Relaxed structures: amorphous Sb24Ge20S56

A learned potential made each cell by melting and quenching, and set its density. DFT then relaxed only the atoms.

A cell of the glass (Ge16S46Sb20), relaxed in r2SCAN-D3:
82
Lattice="13.1766 0 0 0 13.1766 0 0 0 13.1766" pbc="T T T"
S 4.584 9.028 0.001
Sb 11.507 8.823 0.211
Sb 6.896 8.464 0.385
S 9.425 5.924 0.489
S 9.614 10.348 0.574
Sb 3.061 1.923 0.932
S 6.916 3.135 0.874
Sb 4.157 5.208 1.061
S 0.997 3.201 1.699
Ge 7.843 4.963 1.767
S 6.137 6.462 1.988
Sb 6.554 13.019 2.069
S 2.888 13.03 2.219
S 8.846 0.62 2.433
Sb 12.433 0.704 2.562
S 6.872 10.614 2.629
S 2.64 6.196 2.668
Ge 9.139 10.424 2.81
Ge 1.951 4.215 3.463
S 3.475 10.046 3.517
Ge 10.308 12.457 3.606
S 0.328 8.251 3.72
S 9.429 8.396 3.652
S 8.58 4.556 3.769
Sb 11.005 5.344 3.765
S 3.772 3.048 3.952
Ge 1.154 10.48 4.014
S 5.924 0.636 4.299
Sb 3.479 0.604 4.488
Sb 11.073 2.409 4.452
S 0.142 1.286 4.739
S 0.552 4.965 5.097
Ge 3.741 9.303 5.546
S 4.232 7.185 5.809
S 10.247 12.698 5.841
S 10.704 6.347 6.035
Ge 9.789 8.522 5.953
Sb 0.22 7.968 6.093
Sb 7.947 11.762 6.091
S 11.741 9.841 6.218
S 1.781 10.014 6.431
Sb 6.055 3.507 6.545
S 5.101 10.827 6.568
S 8.339 2.729 6.921
Ge 0.555 3.98 7.207
S 12.225 2.355 7.431
S 5.203 1.432 7.547
S 2.647 3.401 7.481
Ge 5.775 7.418 7.616
Ge 8.451 9.76 7.977
Sb 7.52 0.675 8.124
Ge 12.118 11.085 8.288
S 5.557 5.13 8.528
S 0.063 5.679 8.583
Ge 4.704 10.509 8.736
Ge 3.109 5.285 8.885
S 4.101 8.448 9.085
S 9.974 11.204 9.059
Sb 10.91 2.541 9.475
S 12.61 8.922 9.649
S 3.146 11.891 9.56
S 6.449 11.303 9.895
Sb 2.737 1.814 10.346
S 10.391 6.349 10.252
S 12.074 0.639 10.553
Sb 12.399 4.751 10.704
Ge 10.487 8.857 10.704
S 7.864 3.921 10.776
S 2.595 4.128 11.028
S 5.071 1.479 11.174
S 7.036 7.34 11.285
Sb 1.282 9.536 11.255
Ge 8.633 5.851 11.548
Sb 4.709 12.255 11.465
S 8.398 0.522 11.832
Sb 3.784 6.983 11.963
S 1.777 0.753 12.398
S 1.383 7.359 12.413
Ge 8.45 2.624 12.481
Sb 10.798 0.381 12.616
S 13.102 10.657 12.917
S 10.577 2.857 13.07

A cell of the glass (Ge16S44Sb18), relaxed in r2SCAN-D3:
78
Lattice="12.9478 0 0 0 12.9478 0 0 0 12.9478" pbc="T T T"
S 2.006 5.626 0.07
Sb 12.546 5.935 0.143
Sb 4.229 3.135 0.291
S 7.03 7.777 0.393
S 3.258 0.116 0.46
Sb 12.925 3.054 0.588
Ge 5.241 6.44 0.832
Ge 6.774 2.428 0.882
Ge 2.974 7.619 0.868
S 12.72 12.914 0.875
S 6.877 0.118 1.146
S 10.53 2.766 1.48
S 10.088 7.846 1.877
S 0.387 9.082 2.065
Ge 7.922 8.186 2.359
Sb 11.337 0.545 2.64
Sb 11.127 9.963 2.603
S 7.537 3.513 2.725
Ge 6.098 5.225 2.892
Sb 2.993 3.733 3.1
S 7.796 10.27 3.078
S 3.081 7.168 3.154
S 12.659 2.252 3.901
S 12.735 5.771 3.851
S 7.207 6.875 4.015
S 3.26 1.397 4.107
Sb 1.012 7.913 4.17
S 0.912 11.68 4.478
S 6.286 0.436 4.635
S 4.754 4.567 4.567
Sb 10.514 6.298 4.834
S 11.089 9.4 5.05
Sb 6.623 10.32 5.3
S 9.8 3.945 5.415
Sb 1.149 1.031 5.46
Ge 8.374 0.785 5.684
Ge 12.51 10.846 6.034
Sb 5.044 1.717 6.261
S 8.557 11.353 6.369
S 11.5 12.711 6.741
S 4.56 8.506 7.029
S 1.819 6.218 7.185
Sb 6.975 7.89 7.153
S 11.102 6.564 7.257
Ge 10.608 4.409 7.393
Ge 2.802 4.094 7.527
S 3.751 12.838 7.475
S 0.573 9.683 7.628
S 7.318 1.248 7.809
S 12.472 3.222 7.781
S 4.888 5.064 8.2
Ge 7.082 11.899 8.241
Ge 3.614 6.843 8.272
S 10.055 9.441 8.949
S 9.212 3.93 9.071
Sb 11.519 12.866 9.207
Ge 12.169 10.309 9.321
Sb 4.843 9.747 9.528
S 6.965 8.437 9.598
Ge 9.185 11.538 9.627
Sb 3.365 0.72 9.772
Ge 0.126 3.85 9.848
S 2.277 4.053 9.881
S 3.316 7.909 10.219
S 2.247 11.512 10.191
Sb 9.627 5.991 10.326
S 12.244 5.898 10.487
S 5.736 0.486 10.668
S 12.399 2.291 11.279
S 12.546 9.445 11.292
Ge 10.117 9.033 11.429
S 9.168 11.124 11.834
S 5.336 5.003 12.082
Sb 9.065 2.585 12.333
S 4.947 10.308 12.353
S 9.078 5.032 12.483
Sb 2.433 10.852 12.579
Ge 5.296 12.533 12.653

A cell of the glass (Ge16S45Sb20), relaxed in r2SCAN-D3:
81
Lattice="13.1239 0 0 0 13.1239 0 0 0 13.1239" pbc="T T T"
S 10.964 11.53 0.008
Sb 11.312 5.303 0.064
S 4.046 8.158 0.302
Ge 9.848 8.335 0.413
S 6.46 5.156 0.525
S 7.303 8.766 0.541
Ge 11.673 0.323 0.897
S 0.771 0.292 1.325
S 9.632 6.278 1.499
S 5.393 11.741 1.606
S 1.349 4.732 1.739
Sb 4.797 3.705 1.914
Sb 7.693 12.537 2.011
Sb 5.444 9.322 2.118
S 10.672 0.934 2.801
Sb 7.216 2.242 2.769
S 3.103 1.691 3.221
S 12.255 10.817 3.236
Sb 0.843 2.842 3.273
S 12.468 7.283 3.279
Ge 1.19 6.06 3.538
S 2.702 10.753 3.489
S 8.428 9.64 3.565
Ge 1.033 12.351 3.731
S 2.985 7.293 3.868
S 6.599 6.604 4.432
Ge 12.8 9.053 4.617
Sb 10.938 12.457 4.739
Sb 8.104 11.717 4.806
S 6.248 1.375 4.881
Sb 9.516 7.788 4.909
Ge 2.12 9.121 4.889
S 1.137 4.483 5.115
Ge 8.588 3.925 5.319
Sb 3.961 1.959 5.565
S 10.61 5.105 5.655
Ge 5.373 5.048 5.83
S 5.432 9.906 5.97
Ge 6.439 7.958 6.195
S 11.245 9.172 6.159
S 9.511 1.847 6.341
S 3.869 12.792 6.367
Ge 3.602 8.903 6.9
Sb 0.33 1.056 6.959
S 8.409 8.14 7.119
S 0.42 11.719 7.138
S 7.189 4.457 7.222
S 4.812 6.942 7.436
S 1.122 7.144 7.678
Sb 7.179 1.486 7.935
S 2.092 3.681 8.027
Sb 10.768 5.402 8.084
Ge 10.432 2.755 8.2
Sb 2.331 12.737 8.334
Ge 0.365 5.12 8.355
S 7.594 12.194 8.644
S 3.109 9.759 8.861
S 12.11 1.532 8.982
S 5.148 1.541 9.684
S 8.8 2.339 9.759
Sb 1.915 7.731 9.974
S 11.619 10.019 10.121
Ge 12.306 7.811 10.387
Sb 2.347 3.369 10.47
Sb 5.991 12.451 10.476
S 4.178 4.973 10.6
S 0.559 5.091 10.646
S 6.675 6.978 10.68
Sb 9.121 7.455 10.843
Sb 9.751 0.198 11.02
S 0.572 12.944 11.057
S 9.849 5.145 11.195
Sb 5.956 3.59 11.571
Ge 12.722 11.052 11.685
S 7.57 0.202 12.158
S 10.81 1.835 12.62
Ge 2.206 12.323 12.649
S 12.332 7.533 12.742
Ge 5.956 7.249 12.757
S 1.279 10.157 12.765
S 4.432 2.302 13.057

A cell of the glass (Ge16S46Sb20), relaxed in r2SCAN-D3:
82
Lattice="13.1766 0 0 0 13.1766 0 0 0 13.1766" pbc="T T T"
Sb 5.324 6.296 0.343
S 10.24 7.577 0.266
S 3.638 12.558 0.322
Sb 10.966 0.018 0.395
S 0.679 10.357 0.4
Ge 9.017 5.658 0.51
S 4.552 8.662 0.528
S 0.419 6.566 1.173
S 10.226 3.988 1.353
S 6.598 11.264 1.462
Ge 8.945 10.918 1.623
S 7.385 6.299 1.861
Ge 2.266 1.892 2.005
S 9.236 0.011 2.092
S 3.933 5.789 2.259
Sb 12.279 8.204 2.605
Sb 5.797 9.221 2.626
S 6.35 2.907 2.742
Ge 4.139 3.592 2.754
S 0.667 3.279 2.885
Sb 1.844 12.184 3.357
S 12.696 13.121 3.536
Sb 5.733 0.695 3.6
S 8.709 9.467 3.565
S 11.16 6.593 4.005
S 1.179 8.17 4.036
S 4.423 10.838 4.172
S 10.202 2.238 4.775
Sb 0.137 1.906 4.862
S 3.774 3.901 4.992
S 7.525 12.952 5.081
Ge 9.092 4.301 5.31
Sb 0.703 10.277 5.339
S 2.333 0.464 5.384
Sb 13.059 6.053 5.498
S 10.602 10.946 5.786
Sb 4.461 1.831 5.95
S 5.551 8.04 5.926
Sb 8.317 10.122 5.881
Ge 8.75 1.3 6.163
Ge 4.422 9.883 6.204
S 7.609 3.082 6.774
S 8.804 7.667 6.811
S 11.046 4.836 6.937
S 2.346 9.578 7.026
S 12.725 7.77 7.236
S 12.894 13.103 7.264
S 3.02 5.611 7.633
Ge 5.316 6.378 7.728
Ge 10.738 6.936 7.693
S 5.14 11.399 7.711
Ge 10.977 12.059 7.657
S 9.346 0.32 8.119
S 1.693 2.15 8.545
Sb 2.972 12 8.698
Ge 12.862 1.247 9.204
Ge 7.986 7.808 9.256
S 11.751 10.842 9.353
Sb 2.508 7.041 9.493
S 4.788 7.876 9.494
S 8.105 10.128 9.642
S 10.286 7.157 9.828
S 4.354 0.416 10.104
S 7.341 2.033 10.362
Ge 2.912 2.235 10.432
Sb 9.357 3.419 10.544
Sb 4.717 4.142 10.532
S 2.829 10.35 10.648
Sb 10.048 10.386 11.057
S 2.765 5.415 11.416
S 0.6 0.041 11.629
S 9.477 12.736 11.606
S 8.109 5.187 11.717
S 12.87 3.306 12.022
Sb 5.629 12.2 12.108
Sb 12.101 6.555 12.191
Ge 2.033 11.62 12.265
Ge 1.527 2.012 12.556
Sb 1.355 8.182 12.624
Sb 6.94 1.648 12.771
Ge 10.809 2.637 12.791
S 4.945 3.141 12.807

A cell of the glass (Ge16S44Sb18), relaxed in r2SCAN-D3:
78
Lattice="12.9478 0 0 0 12.9478 0 0 0 12.9478" pbc="T T T"
Sb 8.309 5.346 0.107
Sb 5.49 6.297 0.062
S 12.933 2.321 0.33
S 3.938 3.048 0.352
Sb 11.79 8.103 0.446
S 1.178 8.799 0.775
Ge 11.625 12.417 1.366
S 3.945 12.512 1.667
Sb 11.69 3.875 1.76
Sb 6.48 0.058 1.964
S 10.79 10.418 2.184
S 12.338 6.972 2.644
Sb 2.398 5.819 2.707
Sb 4.531 3.797 2.816
Sb 4.269 10.321 2.977
S 6.66 10.729 2.976
S 10.399 2.368 3.103
Sb 2.285 1.964 3.181
Ge 12.204 0.93 3.509
S 0.783 4.015 3.46
S 8.943 7.491 3.523
S 6.327 1.466 3.794
S 1.016 11.07 3.828
Ge 11.836 10.701 4.159
Ge 10.981 7.333 4.347
S 5.736 7.62 4.315
S 2.395 6.853 4.923
Ge 7.29 4.291 5.027
S 3.911 11.438 5.101
S 11.005 12.546 5.078
Ge 7.725 7.67 5.401
S 2.227 1.361 5.538
S 11.435 5.562 5.627
S 11.487 9.07 5.642
S 4.884 4.303 5.702
Ge 4.422 6.471 5.736
Ge 1.993 10.234 5.846
S 7.915 2.612 6.593
S 8.009 9.453 6.636
Ge 6.636 0.479 6.655
S 7.903 5.922 6.716
Ge 5.675 9.784 6.803
Sb 1.626 3.261 6.938
Sb 11.726 2.498 7.153
S 1.505 11.896 7.583
S 4.519 7.497 7.715
Sb 10.859 6.316 7.905
Ge 12.244 11.78 7.858
S 8.676 12.898 8.133
S 0.395 6.693 8.293
S 5.188 1.373 8.407
Sb 6.647 3.285 8.653
S 10.826 4.067 8.838
S 5.617 10.824 8.912
S 12.266 0.981 9.102
Sb 1.915 1.37 9.161
Sb 3.563 5.64 9.237
Ge 7.565 11.628 9.493
Sb 7.179 8.087 10.306
Sb 8.618 1.997 10.442
S 1.672 3.636 10.36
Ge 0.53 7.289 10.402
S 8.856 10.081 10.486
S 12.697 9.418 10.571
S 5.592 5.459 10.681
S 2.701 7.199 10.925
S 8.98 6.507 10.994
S 7.099 0.072 11.249
S 3.225 10.724 11.362
S 12.323 6.111 11.895
Ge 1.23 10.235 12.059
Ge 2.992 12.857 12.34
S 7.665 3.068 12.53
S 6.283 8.566 12.522
S 10.222 12.898 12.632
Ge 8.414 11.491 12.727
S 0.558 12.263 12.687
Sb 1.772 4.016 12.756

A cell of the glass (Ge16S45Sb20), relaxed in r2SCAN-D3:
81
Lattice="13.1239 0 0 0 13.1239 0 0 0 13.1239" pbc="T T T"
S 11.259 12.576 0.003
Sb 4.779 8.091 0.203
Sb 4.881 4.118 0.286
S 4.77 11.964 0.748
S 6.988 7.147 0.872
Ge 7.934 9.405 0.942
S 3.583 6.077 1.106
Ge 10.759 6.917 1.192
Sb 12.254 10.828 1.35
S 7.632 0.1 1.631
S 12.862 7.337 1.688
S 0.854 12.575 1.908
Sb 0.693 5.06 2.038
Sb 3.739 2.123 2.127
Sb 7.15 4.239 2.125
Sb 4.972 10.088 2.409
S 2.588 9.534 2.515
Ge 6.42 1.713 2.678
Sb 9.728 0.226 2.965
S 11.974 3.743 3.052
S 9.59 6.776 3.131
S 10.509 11.029 3.088
Ge 1.955 11.437 3.499
Sb 5.232 5.751 3.738
S 3.773 12.637 3.979
Sb 0.208 1.99 4.243
S 1.456 5.972 4.216
S 4.05 3.539 4.303
S 6.723 1.489 4.908
Sb 11.203 7.39 4.95
Ge 1.858 3.959 5.08
S 0.521 10.928 5.06
S 7.232 11.077 5.225
Ge 8.329 13.036 5.254
S 4.494 9.086 5.455
Ge 10.11 3.359 5.578
S 6.416 5.841 5.901
Sb 4.139 0.64 6.208
S 11.841 1.941 6.175
Sb 1.604 9.078 6.362
S 11.44 5.376 6.526
S 9.484 8.123 6.586
S 1.68 0.529 6.739
Ge 5.338 7.565 6.8
Sb 5.624 11.288 7.067
S 1.861 4.387 7.228
S 8.931 2.535 7.486
Ge 9.373 0.188 7.564
S 12.528 9.406 7.707
Ge 10.101 6.488 7.976
S 3.632 6.939 8.104
S 2.587 10.504 8.109
S 7.085 13.121 8.331
Sb 1.452 2.266 8.438
S 6.69 8.516 8.369
S 8.38 5.47 8.835
S 3.859 2.525 9.046
Ge 0.651 10.425 9.222
Ge 9.069 3.305 9.719
Ge 0.685 7.178 9.66
S 11.428 3.532 9.857
S 11.286 7.143 9.864
Sb 4.724 8.313 9.856
S 13.034 12.441 9.851
S 4.204 12.178 10.343
S 9.598 0.627 10.7
Ge 4.225 1.236 10.781
S 5.39 6.13 10.83
Sb 7.281 12.805 10.85
Ge 8.647 8.556 10.863
Sb 10.917 11.658 10.893
S 0.83 9.132 11.018
Ge 11.746 5.249 11.147
S 6.257 1.893 11.425
S 0.723 5.634 11.532
Sb 7.678 6.068 11.618
S 6.978 9.775 11.95
S 2.655 1.281 12.39
Sb 2.79 11.906 12.477
S 10.517 5.047 13.064
S 10.086 8.679 13.056
